Relaxed point defects in Rb2LiVSe4 (Fddd)

Each is one defect in a periodic cell, named by the atoms that it adds and removes. Nearby atoms may have rearranged, and its site needn't be the most stable one. Unless it was free, the lattice is the bulk crystal's, which may come from another functional.

Li in place of one Se atom (Li7Rb12Se23V6, charge +3), relaxed in r2SCAN+rVV10:
48
Lattice="-9.0558 6.6781 0 -9.0558 -6.6781 0 0 6.6781 11.8996" pbc="T T T"
Li -8.188 -5.261 0.249
Rb -6.882 4.985 1.248
Rb -3.844 -1.598 1.319
Rb -9.89 -1.481 1.407
Se -6.678 -3.752 1.495
Se -7.008 0.405 1.627
Se -0.986 0.494 1.626
Se -9.726 2.954 1.568
Se -13.052 0.264 1.743
Se -3.637 3.162 1.678
V -14.414 1.636 2.922
V -8.352 1.732 2.914
Li -5.332 1.766 2.914
Li -11.384 1.698 2.984
V -2.304 1.86 2.968
Li -17.42 1.775 3.076
Se -10.024 -3.493 4.249
Se -13.141 2.998 4.218
Se -7.046 3.124 4.159
Se -9.644 0.455 4.294
Se -3.597 0.561 4.295
Se -6.693 7.046 4.252
Rb -9.999 4.974 4.483
Rb -6.832 -1.611 4.58
Rb -3.884 5.032 4.746
Rb -8.066 1.676 7.018
Rb -14.473 1.705 7.208
Rb -11.068 8.491 7.206
Se -8.381 5.924 7.473
Se -14.34 6.297 7.514
Se -11.567 -0.242 7.646
Se -11.141 3.446 7.558
Se -17.183 3.944 7.632
Se -4.973 3.585 7.687
V -9.859 4.838 8.721
Li -12.814 4.898 8.862
Li -6.613 4.87 8.905
V -15.769 5.195 8.88
V -3.739 5.04 8.962
Li -0.71 5.311 9.004
Se -7.968 0.054 10.115
Se -10.977 6.142 10.132
Se -14.558 3.836 10.236
Se -5.206 6.265 10.244
Se -11.368 10.548 10.285
Rb -8.257 8.417 10.529
Rb -13.832 8.195 10.595
Rb -11.684 1.701 10.673

Li in place of one V atom (Li7Rb12Se24V5, charge -4), relaxed in r2SCAN+rVV10:
48
Lattice="-9.0558 6.6781 0 -9.0558 -6.6781 0 0 6.6781 11.8996" pbc="T T T"
Rb -3.767 -1.673 1.301
Rb -9.725 -1.443 1.428
Rb -6.863 4.767 1.434
Se -6.718 0.199 1.511
Se -9.874 3.143 1.51
Se -6.657 -3.709 1.638
Se -0.871 0.368 1.633
Se -13.09 0.334 1.664
Se -3.498 2.999 1.666
Li -17.348 1.665 2.976
V -14.398 1.664 2.971
Li -11.234 1.668 2.963
Li -8.289 1.658 2.988
Li -5.349 1.663 2.969
V -2.187 1.668 2.971
Se -3.493 0.332 4.275
Se -13.09 2.991 4.281
Se -0.873 2.964 4.314
Se -6.655 7.04 4.311
Se -9.87 0.198 4.422
Se -6.715 3.122 4.434
Rb -6.861 -1.44 4.516
Rb -9.723 4.77 4.515
Rb -3.765 5.005 4.645
Rb -8.305 1.663 7.016
Rb -14.327 1.626 7.215
Rb -11.334 8.387 7.212
Se -11.487 -0.354 7.611
Se -17.148 3.702 7.608
Se -11.155 3.696 7.608
Se -5.118 3.691 7.607
Se -14.501 6.321 7.609
Se -8.508 6.314 7.606
V -15.83 5.008 8.924
Li -12.828 5.007 8.923
V -9.826 5.007 8.924
Li -6.787 5.008 8.923
V -3.775 5.005 8.92
Li -0.759 5.006 8.925
Se -14.501 3.694 10.236
Se -8.507 3.695 10.235
Se -17.149 6.313 10.239
Se -11.156 6.32 10.236
Se -5.113 6.32 10.238
Se -11.489 10.368 10.236
Rb -11.331 1.626 10.632
Rb -14.328 8.387 10.633
Rb -8.301 8.346 10.834

Li in place of one V atom (Li7Rb12Se24V5, charge -2), relaxed in r2SCAN+rVV10:
48
Lattice="-9.0558 6.6781 0 -9.0558 -6.6781 0 0 6.6781 11.8996" pbc="T T T"
Rb -6.65 5.233 1.231
Rb -3.766 -1.675 1.306
Rb -9.732 -1.718 1.361
Se -6.74 -0.115 1.428
Se -6.589 -3.772 1.622
Se -1.003 0.398 1.646
Se -12.824 0.534 1.665
Se -3.597 3.109 1.663
Se -9.179 3.182 2.17
Li -5.514 1.641 2.632
Li -8.307 0.957 2.957
Li -17.349 1.632 2.97
V -14.256 1.722 2.969
V -2.333 1.714 2.975
Li -11.075 1.65 3.325
Se -7.389 3.162 3.815
Se -3.761 0.515 4.274
Se -0.945 2.885 4.335
Se -12.994 3.111 4.288
Se -6.528 7.074 4.29
Se -9.856 -0.136 4.486
Rb -6.842 -1.687 4.572
Rb -3.77 4.999 4.635
Rb -9.891 5.269 4.727
Rb -8.386 1.645 6.947
Rb -14.282 1.701 7.216
Rb -11.342 8.374 7.274
Se -11.504 -0.362 7.643
Se -17.161 3.669 7.641
Se -5.121 3.698 7.56
Se -11.148 3.757 7.597
Se -14.527 6.322 7.576
Se -8.476 6.386 7.69
V -15.849 5.021 8.907
V -9.804 5.021 8.942
Li -6.786 4.985 8.914
V -3.773 4.99 8.922
Li -0.759 4.989 8.931
Li -12.827 5.056 8.92
Se -8.496 3.644 10.183
Se -14.5 3.734 10.229
Se -5.099 6.312 10.203
Se -17.177 6.363 10.183
Se -11.129 6.302 10.284
Se -11.478 10.37 10.28
Rb -11.385 1.707 10.626
Rb -14.325 8.386 10.577
Rb -8.248 8.354 10.897

Li in place of one V atom (Li7Rb12Se24V5, charge -3, atomic moments summing to 0.6 μB), relaxed in r2SCAN+rVV10:
48
Lattice="-9.0558 6.6781 0 -9.0558 -6.6781 0 0 6.6781 11.8996" pbc="T T T"
Rb -3.765 -1.675 1.327
Rb -9.753 -1.555 1.376
Rb -6.832 4.883 1.38
Se -6.631 -3.725 1.641
Se -6.778 0.13 1.572
Se -0.898 0.381 1.637
Se -9.807 3.207 1.58
Se -13.043 0.349 1.656
Se -3.542 2.986 1.662
Li -17.348 1.665 2.974
V -14.363 1.662 2.971
Li -11.203 1.664 2.971
Li -8.295 1.665 2.975
Li -5.381 1.666 2.97
V -2.223 1.667 2.972
Se -3.54 0.349 4.284
Se -0.898 2.947 4.312
Se -13.047 2.978 4.285
Se -6.631 7.058 4.31
Se -9.808 0.123 4.363
Se -6.78 3.2 4.369
Rb -6.831 -1.55 4.562
Rb -9.754 4.886 4.566
Rb -3.765 5.006 4.622
Rb -8.304 1.663 6.999
Rb -14.333 1.643 7.221
Rb -11.326 8.37 7.221
Se -11.49 -0.353 7.614
Se -17.157 3.693 7.617
Se -11.146 3.699 7.611
Se -5.112 3.687 7.614
Se -14.507 6.318 7.612
Se -8.501 6.32 7.616
V -15.838 5.007 8.923
Li -12.828 5.007 8.922
V -9.818 5.008 8.927
Li -6.791 5.006 8.922
V -3.774 5.006 8.924
Li -0.756 5.006 8.924
Se -14.506 3.693 10.23
Se -8.497 3.683 10.222
Se -17.158 6.321 10.229
Se -11.152 6.319 10.234
Se -5.113 6.322 10.237
Se -11.49 10.365 10.233
Rb -11.326 1.644 10.627
Rb -14.333 8.367 10.627
Rb -8.303 8.345 10.843

Li in place of one V atom (Li7Rb12Se24V5, charge -1, atomic moments summing to 0.6 μB), relaxed in r2SCAN+rVV10:
48
Lattice="-9.0558 6.6781 0 -9.0558 -6.6781 0 0 6.6781 11.8996" pbc="T T T"
Rb -6.653 5.256 1.213
Rb -9.789 -1.776 1.287
Rb -3.73 -1.71 1.324
Se -6.784 -0.164 1.485
Se -6.566 -3.766 1.644
Se -1.004 0.399 1.641
Se -3.639 3.066 1.638
Se -12.82 0.511 1.675
Se -9.178 3.207 2.152
Li -5.512 1.638 2.672
Li -8.294 1.039 2.962
Li -17.349 1.634 2.97
V -14.239 1.71 2.989
V -2.348 1.705 2.957
Li -11.071 1.644 3.276
Se -7.401 3.192 3.808
Se -3.764 0.492 4.263
Se -0.967 2.894 4.312
Se -12.95 3.062 4.317
Se -6.527 7.069 4.293
Se -9.798 -0.173 4.434
Rb -3.793 4.976 4.621
Rb -6.786 -1.753 4.657
Rb -9.896 5.284 4.736
Rb -8.356 1.669 6.985
Rb -14.316 1.706 7.235
Rb -11.347 8.358 7.264
Se -11.516 -0.332 7.629
Se -5.115 3.72 7.583
Se -11.141 3.759 7.592
Se -14.533 6.326 7.588
Se -17.18 3.67 7.654
Se -8.47 6.392 7.681
V -15.859 5.024 8.915
Li -12.83 5.05 8.922
V -9.798 5.027 8.936
Li -6.788 5.018 8.928
V -3.774 5.013 8.922
Li -0.759 5.019 8.92
Se -14.513 3.737 10.236
Se -8.479 3.651 10.177
Se -5.087 6.34 10.223
Se -17.186 6.37 10.188
Se -11.129 6.31 10.276
Se -11.489 10.388 10.254
Rb -11.354 1.716 10.606
Rb -14.328 8.371 10.584
Rb -8.27 8.366 10.861

V in place of one Se atom (Li6Rb12Se23V7, charge +1, atomic moments summing to 3.5 μB), loosely relaxed in r2SCAN+rVV10:
48
Lattice="-9.0558 6.6781 0 -9.0558 -6.6781 0 0 6.6781 11.8996" pbc="T T T"
Rb -3.641 -1.802 1.183
Rb -6.783 4.949 1.167
Se -6.719 -3.459 1.443
Se -7.264 0.259 1.43
Rb -10.323 -1.596 1.524
Se -1.03 0.369 1.52
Se -13.145 0.504 1.591
Se -3.803 2.876 1.592
Se -9.772 3.055 1.674
Li -17.527 1.847 2.672
Li -5.423 1.452 2.81
V -14.497 1.833 2.83
V -8.479 1.633 2.86
V -2.411 1.591 2.873
Li -11.479 1.749 2.995
Se -6.826 7.18 4.027
Se -7.034 2.852 4.122
Se -3.68 0.203 4.154
Se -1.116 2.912 4.208
Se -9.792 0.429 4.28
Se -13.206 3.012 4.28
Rb -6.927 -1.606 4.535
Rb -3.953 5.033 4.596
Rb -9.725 5.124 4.562
Rb -8.248 1.595 7.14
Rb -5.622 8.115 7.14
Rb -11.303 8.242 7.192
Se -5.051 3.511 7.407
Se -17.227 3.734 7.412
Se -14.429 6.232 7.482
Se -11.677 -0.209 7.559
Se -8.533 6.17 7.637
Li -6.753 4.706 8.59
V -15.817 4.927 8.742
Li -0.806 5.107 8.711
V -3.815 4.912 8.814
Li -12.84 5.043 8.98
V -9.327 5.309 9.593
Se -14.506 3.543 10.02
Se -17.111 6.203 10.108
Se -11.448 10.358 10.105
Se -8.456 3.235 10.164
Se -5.342 6.049 10.259
Se -11.217 6.266 10.399
Rb -14.295 8.298 10.443
Rb -8.503 8.705 10.541
Rb -11.553 1.57 10.57
V -7.326 5.117 11.49

V in place of one Se atom (Li6Rb12Se23V7, charge -1), relaxed in r2SCAN+rVV10:
48
Lattice="-9.0558 6.6781 0 -9.0558 -6.6781 0 0 6.6781 11.8996" pbc="T T T"
Rb -6.873 5.086 1.298
Rb -3.823 -1.677 1.353
Se -6.628 -3.766 1.563
Rb -9.858 -1.617 1.582
Se -9.628 2.924 1.621
Se -12.96 0.285 1.733
Se -6.959 0.317 1.709
Se -0.935 0.298 1.744
Se -3.572 2.96 1.676
V -14.319 1.672 2.942
Li -17.344 1.669 2.99
Li -11.31 1.677 3.006
V -8.287 1.678 2.985
Li -5.276 1.674 2.983
V -2.253 1.667 3.029
Se -6.956 3.052 4.241
Se -12.997 3.021 4.266
Se -0.901 3.001 4.308
Se -6.573 7.063 4.268
Se -9.62 0.425 4.369
Se -3.603 0.411 4.378
Rb -6.773 -1.698 4.659
Rb -9.883 4.921 4.655
Rb -3.881 4.916 4.715
Rb -8.028 1.519 7.132
Rb -11.235 8.542 7.24
Rb -14.249 1.78 7.253
Se -8.238 6.758 7.258
Se -11.627 -0.476 7.636
Se -17.152 3.82 7.641
Se -5.167 3.48 7.714
Se -14.258 6.134 7.666
Se -10.879 3.277 8.01
V -9.815 5.446 8.37
Li -6.837 5.177 8.489
V -3.854 4.871 8.988
V -15.774 5.033 8.977
Li -0.747 5.09 9.003
Li -12.724 4.777 9.15
V -9.476 4.225 9.798
Se -8.032 -0.182 10.194
Se -5.317 6.082 10.281
Se -11.462 10.369 10.323
Se -14.565 3.653 10.365
Se -10.937 6.108 10.436
Rb -8.24 8.302 10.578
Rb -14.086 8.169 10.659
Rb -11.539 1.303 10.763

V in place of one Se atom (Li6Rb12Se23V7, charge +2, atomic moments summing to 2.6 μB), loosely relaxed in r2SCAN+rVV10:
48
Lattice="-9.0558 6.6781 0 -9.0558 -6.6781 0 0 6.6781 11.8996" pbc="T T T"
Rb -3.874 -1.832 1.223
Se -7.242 0.261 1.254
Rb -6.854 4.898 1.266
Se -13.207 0.335 1.475
Rb -9.971 -2.058 1.578
Se -1.084 0.198 1.631
Se -9.841 2.963 1.621
Se -6.82 -3.724 1.665
Se -3.728 2.832 1.654
Li -5.429 1.402 2.703
Li -11.501 1.526 2.827
V -8.509 1.551 2.757
Li -17.506 1.505 2.947
V -14.496 1.583 2.886
V -2.429 1.473 2.966
Se -9.76 0.237 4.119
Se -7.081 2.733 4.059
Se -3.795 0.165 4.221
Se -13.116 2.818 4.226
Se -6.702 6.879 4.174
Se -1.095 2.716 4.341
Rb -6.754 -1.639 4.506
Rb -3.78 5.009 4.496
Rb -9.952 4.872 4.574
Rb -8.204 1.352 7.009
Rb -14.596 1.674 7.122
Rb -11.413 8.299 7.214
Se -5.008 3.629 7.348
Se -17.104 4.007 7.443
Se -8.568 6.486 7.354
Se -11.688 -0.173 7.586
Se -14.231 6.408 7.825
Li -6.818 4.931 8.268
V -3.886 5.006 8.758
Li -0.778 5.209 8.792
V -15.725 5.086 8.91
V -9.43 5.385 9.115
Li -12.816 5.365 9.689
Se -8.484 3.398 9.807
Se -5.441 6.131 10.097
Se -11.56 10.464 10.067
Se -14.484 3.61 10.168
Se -17.109 6.302 10.259
Rb -8.506 9.008 10.48
Rb -5.453 1.93 10.592
Rb -11.453 1.536 10.668
Se -10.654 6.42 10.716
V -7.828 5.615 10.97

V in place of one Li atom (Li5Rb12Se24V7, charge +2, atomic moments summing to 1.9 μB), relaxed in r2SCAN+rVV10:
48
Lattice="-9.0558 6.6781 0 -9.0558 -6.6781 0 0 6.6781 11.8996" pbc="T T T"
Rb -3.767 -1.67 1.22
Rb -9.828 -1.508 1.215
Rb -6.763 4.844 1.217
Se -6.821 -3.723 1.671
Se -13.096 0.346 1.679
Se -6.95 0.368 1.659
Se -9.642 2.971 1.662
Se -3.496 2.996 1.685
Se -9.768 7.064 1.67
V -17.35 1.669 2.973
V -14.359 1.669 2.972
Li -11.319 1.669 2.973
V -8.296 1.668 2.973
Li -5.273 1.667 2.973
V -2.231 1.668 2.973
Se -9.769 -3.727 4.275
Se -3.495 0.339 4.26
Se -9.643 0.366 4.284
Se -13.097 2.994 4.265
Se -6.948 2.967 4.287
Se -6.821 7.063 4.274
Rb -6.764 -1.507 4.73
Rb -9.824 4.846 4.731
Rb -3.768 5.007 4.723
Rb -14.349 1.668 7.318
Rb -8.301 1.667 7.274
Rb -11.306 8.348 7.324
Se -11.5 -0.361 7.606
Se -17.163 3.716 7.587
Se -11.147 3.678 7.629
Se -5.1 3.7 7.604
Se -14.506 6.341 7.631
Se -8.491 6.302 7.589
V -15.836 5.008 8.922
Li -12.827 5.008 8.923
V -9.817 5.009 8.923
Li -6.795 5.008 8.922
V -3.772 5.008 8.922
Li -0.749 5.008 8.923
Se -14.506 3.675 10.213
Se -11.148 6.339 10.216
Se -5.099 6.315 10.24
Se -11.501 10.375 10.238
Se -8.491 3.714 10.256
Se -17.162 6.298 10.258
Rb -11.305 1.668 10.52
Rb -14.351 8.349 10.526
Rb -8.301 8.348 10.572

V in place of one Li atom (Li5Rb12Se24V7, charge +1, atomic moments summing to 2.8 μB), loosely relaxed in r2SCAN+rVV10:
48
Lattice="-9.0558 6.6781 0 -9.0558 -6.6781 0 0 6.6781 11.8996" pbc="T T T"
Rb -9.849 -1.551 1.248
Rb -6.739 4.886 1.249
Rb -3.767 -1.67 1.266
Se -6.769 -3.708 1.661
Se -13.051 0.35 1.666
Se -6.96 0.368 1.656
Se -0.765 0.37 1.658
Se -9.633 2.975 1.66
Se -3.54 2.988 1.668
V -17.351 1.669 2.973
V -14.354 1.669 2.972
Li -11.323 1.669 2.973
V -8.296 1.669 2.973
Li -5.269 1.668 2.973
V -2.237 1.668 2.973
Se -3.54 0.347 4.277
Se -9.634 0.363 4.286
Se -13.051 2.988 4.278
Se -6.958 2.969 4.29
Se -0.766 2.967 4.286
Se -6.769 7.047 4.286
Rb -6.74 -1.549 4.696
Rb -9.847 4.889 4.697
Rb -3.767 5.007 4.679
Rb -14.345 1.667 7.276
Rb -8.302 1.666 7.265
Rb -11.311 8.345 7.277
Se -11.5 -0.36 7.607
Se -17.166 3.718 7.587
Se -11.143 3.677 7.631
Se -5.1 3.699 7.605
Se -14.51 6.343 7.635
Se -8.488 6.301 7.589
V -15.84 5.008 8.922
Li -12.827 5.008 8.923
V -9.814 5.009 8.923
Li -6.794 5.008 8.922
V -3.772 5.008 8.922
Li -0.749 5.008 8.922
Se -14.51 3.673 10.21
Se -11.144 6.34 10.214
Se -5.099 6.316 10.238
Se -11.501 10.375 10.237
Se -8.488 3.715 10.256
Se -17.165 6.297 10.258
Rb -11.31 1.67 10.567
Rb -14.346 8.349 10.569
Rb -8.301 8.349 10.581

One interstitial Li atom (Li13Rb24Se48V12, charge +1), relaxed in r2SCAN+rVV10:
97
Lattice="6.0372 13.3562 0 9.0558 0 11.8996 9.0558 0 -11.8996" pbc="T T T"
Se 8.141 0.274 -10.211
Se 11.498 2.974 -10.235
Se 11.136 7.038 -10.236
Se 14.522 9.654 -10.226
Li 9.815 1.653 -8.935
Li 12.829 8.338 -8.918
Se 8.073 2.942 -7.655
Se 11.5 0.358 -7.607
Se 14.515 7.044 -7.592
Se 11.14 9.628 -7.586
Rb 11.332 5.011 -7.258
Rb 14.38 11.655 -7.21
Rb 6.751 1.649 -4.652
Rb 12.828 1.669 -4.647
Rb 9.818 8.336 -4.647
Rb 15.847 8.346 -4.625
Se 9.96 3.713 -4.298
Se 6.597 6.324 -4.294
Se 13.031 10.365 -4.284
Se 9.638 12.986 -4.301
Se 16.03 3.673 -4.249
Se 12.658 6.248 -4.237
Se 19.036 10.447 -4.238
Se 15.664 13.022 -4.25
V 5.267 5.017 -2.98
Li 8.268 5.016 -2.978
V 11.282 4.98 -2.953
V 17.355 5.012 -2.956
V 8.316 11.677 -2.98
Li 11.321 11.665 -2.993
V 14.339 11.682 -2.957
V 20.412 11.715 -2.953
Li 14.334 4.938 -2.891
Li 17.36 11.756 -2.892
Se 6.59 3.71 -1.655
Se 9.966 6.313 -1.67
Se 9.639 10.36 -1.673
Se 12.59 3.641 -1.592
Se 16.02 6.317 -1.644
Se 15.674 10.378 -1.645
Se 12.976 12.953 -1.639
Se 19.103 13.054 -1.594
Rb 16.101 1.579 -1.342
Rb 3.773 1.669 -1.298
Rb 9.556 1.758 -1.342
Rb 6.791 8.347 -1.295
Rb 18.866 8.337 -1.294
Rb 12.829 8.358 -1.294
Li 12.828 1.669 0.059
Rb 5.255 5.032 1.304
Rb 17.341 5.015 1.303
Rb 11.262 5.139 1.332
Rb 20.434 11.555 1.331
Rb 8.329 11.661 1.302
Rb 14.354 11.678 1.303
Se 11.172 0.447 1.59
Se 14.489 2.887 1.59
Se 5.107 0.362 1.664
Se 8.465 3.061 1.69
Se 8.119 7.037 1.674
Se 14.158 7.04 1.675
Se 11.505 9.655 1.664
Se 17.54 9.653 1.674
V 15.847 1.586 2.952
V 3.775 1.667 2.979
Li 6.791 1.683 2.965
V 9.815 1.747 2.952
V 6.793 8.346 2.991
Li 15.849 8.347 2.986
V 18.863 8.335 2.988
Li 9.812 8.354 2.982
V 12.834 8.358 2.988
Li 12.831 1.667 3.076
Se 8.533 0.392 4.245
Se 14.529 0.291 4.278
Se 5.105 2.978 4.292
Se 11.131 3.044 4.277
Se 17.532 7.02 4.293
Se 11.502 7.064 4.314
Se 8.127 9.647 4.308
Se 14.165 9.672 4.294
Rb 14.336 5.026 4.639
Rb 11.31 11.682 4.641
Rb 17.361 11.666 4.639
Rb 8.262 5.038 4.689
Rb 9.85 1.688 7.248
Rb 12.819 8.358 7.254
Se 13 3.708 7.599
Se 9.607 6.329 7.615
Se 16.042 10.371 7.605
Se 12.678 12.983 7.602
Li 11.318 5.029 8.906
Li 14.37 11.679 8.921
Se 12.999 6.334 10.227
Se 12.673 10.381 10.229
Se 16.048 12.984 10.245
Se 9.662 3.74 10.26

One Li vacancy (Li11Rb24Se48V12, charge -1), relaxed in r2SCAN+rVV10:
95
Lattice="6.0372 13.3562 0 9.0558 0 11.8996 9.0558 0 -11.8996" pbc="T T T"
Se 8.136 0.414 -10.248
Se 11.496 2.925 -10.246
Se 11.146 7.031 -10.235
Se 14.524 9.665 -10.233
Li 12.835 8.348 -8.923
Se 11.498 0.412 -7.606
Se 8.138 2.92 -7.602
Se 14.525 7.045 -7.609
Se 11.143 9.648 -7.609
Rb 11.24 4.864 -7.294
Rb 14.438 11.838 -7.295
Rb 6.783 1.665 -4.693
Rb 12.844 1.671 -4.692
Rb 9.82 8.344 -4.654
Rb 15.846 8.349 -4.653
Se 9.984 3.684 -4.273
Se 16.03 3.694 -4.283
Se 6.615 6.32 -4.29
Se 12.645 6.294 -4.315
Se 13.022 10.405 -4.319
Se 19.051 10.376 -4.29
Se 9.634 13 -4.283
Se 15.685 13.013 -4.272
V 5.287 5.011 -2.974
Li 8.304 5.011 -2.974
V 11.321 4.999 -2.98
Li 14.342 5.009 -2.975
V 17.362 4.995 -2.968
V 8.303 11.698 -2.969
Li 11.324 11.686 -2.977
V 14.344 11.698 -2.982
Li 17.362 11.683 -2.973
V 20.378 11.685 -2.974
Se 6.617 3.7 -1.663
Se 12.652 3.694 -1.668
Se 9.998 6.319 -1.664
Se 15.664 10.378 -1.664
Se 13.012 13 -1.668
Se 19.049 12.995 -1.664
Se 16.04 6.289 -1.633
Se 9.628 10.402 -1.635
Rb 3.786 1.667 -1.258
Rb 9.815 1.669 -1.298
Rb 15.84 1.673 -1.257
Rb 12.833 8.347 -1.312
Rb 18.864 8.342 -1.287
Rb 6.801 8.352 -1.287
Rb 17.458 4.854 1.347
Rb 5.263 4.976 1.326
Rb 11.351 4.993 1.308
Rb 14.316 11.702 1.307
Rb 20.406 11.718 1.326
Rb 8.219 11.832 1.343
Se 5.123 0.332 1.661
Se 11.144 0.362 1.659
Se 8.489 2.975 1.659
Se 14.512 3.004 1.664
Se 8.123 7.032 1.668
Se 14.164 7.043 1.655
Se 11.505 9.649 1.655
Se 17.545 9.663 1.668
V 3.764 1.668 2.971
Li 6.784 1.668 2.973
V 9.817 1.668 2.974
Li 12.849 1.668 2.975
V 15.869 1.667 2.975
V 12.835 8.345 2.971
Li 15.856 8.341 2.973
V 18.873 8.341 2.976
V 6.796 8.353 2.977
Li 9.813 8.35 2.974
Se 14.511 0.332 4.286
Se 8.489 0.361 4.289
Se 5.122 3.001 4.285
Se 11.143 2.975 4.29
Se 11.505 7.03 4.282
Se 17.544 7.027 4.285
Se 8.126 9.664 4.287
Se 14.165 9.66 4.283
Rb 8.276 4.99 4.642
Rb 14.369 4.973 4.625
Rb 11.302 11.719 4.623
Rb 17.391 11.702 4.642
Rb 9.813 1.668 7.247
Rb 12.832 8.346 7.241
Se 13.013 3.702 7.614
Se 9.626 6.316 7.614
Se 16.038 10.378 7.613
Se 12.653 12.993 7.614
Li 11.325 5.012 8.925
Li 14.34 11.681 8.925
Se 9.648 3.681 10.223
Se 13.015 6.319 10.242
Se 12.65 10.375 10.242
Se 16.019 13.009 10.225
